MgSbAlTe4 (I-4)

This crystal was derived from MgInAlTe4 (I-4; itself a constructed crystal) by replacing In by Sb.

Method
VASP relaxed the cell in r2SCAN, with PBE PAW potentials (Mg, Al, Sb, Te), a 450 eV cutoff, Gaussian smearing of 0.02 eV. A copy was also relaxed with the hybrid HSE06 (VASP), PBEsol (GPAW) and the machine-learned potential PET-OMAD-S.

Computing times, on virtual CPUs of a shared Intel Xeon server
Method | k-points | One run
r2SCAN (VASP) | 6×6×6 | not given
PBEsol (GPAW) | 6×6×6 | 3.6 min on 2 CPUs
MS2 (GPAW) | 6×6×6 | 7 min on 2 CPUs
mTASK (VASP) | 6×6×6 | not given
PBE0 (VASP) | 3×3×3 | not given
HSE06 (VASP) | 3×3×3 | not given
PET-OMAD-S | n/a | under 1 s on 1 CPU
One run is the wall time to compute the 7-atom cell from scratch, at fixed geometry with those k-points, plus any analysis of its bands, orbitals and charges, which differs between methods. Semilocal runs correct the energies, forces and stresses of PBE0 (VASP) and HSE06 (VASP) for a coarse k-mesh, and a single run's time leaves them out.

Spin-orbit coupling is left out of the properties listed below, though the crystal holds Sb and Te. The HSE06 k-mesh is coarse, which can put its gap about 0.05 eV off.

Properties
Property | Method and value
Band gap (eV) | r2SCAN gives 0.39, HSE06 gives 0.59, PBEsol gives 0.00
Formation energy (eV/atom) | r2SCAN gives −0.425, HSE06 gives −0.416, PBEsol gives −0.287, PET-OMAD-S gives −0.292
Volume per atom (Å³) | r2SCAN gives 35.46, HSE06 gives 35.22, PBEsol gives 33.15, PET-OMAD-S gives 32.95
Harmonic-mean electron mass (m_e) | r2SCAN gives 0.443, HSE06 gives 0.426
Harmonic-mean hole mass (m_e) | r2SCAN gives 0.39, HSE06 gives 0.38
Highest TO phonon at Γ (cm⁻¹) | PBEsol gives 307, PET-OMAD-S gives 307

In r2SCAN the valence edge is mainly Te p; the conduction edge is mainly Sb p and Te p. PBE0 typically makes a semiconductor's gap 0.5 eV too wide. The hybrid PBE0 in the program VASP disagrees on the band gap, giving 1.20 eV.

Stability
At 0 K, r2SCAN finds it unstable against strain.

Structure
The crystal is tetragonal, I-4 (No. 82), with a = 6.246 Å, c = 12.725 Å. Its sites are Mg 2a (0, 0, 0); Al 2b (0, 0, 1/2); Sb 2d (1/2, 0, 1/4); Te 8g (0.200, 0.273, 0.3757). Mg has 4 Te at 2.83 Å; Al has 4 Te at 2.64 Å; Sb has 4 Te at 3.00 Å.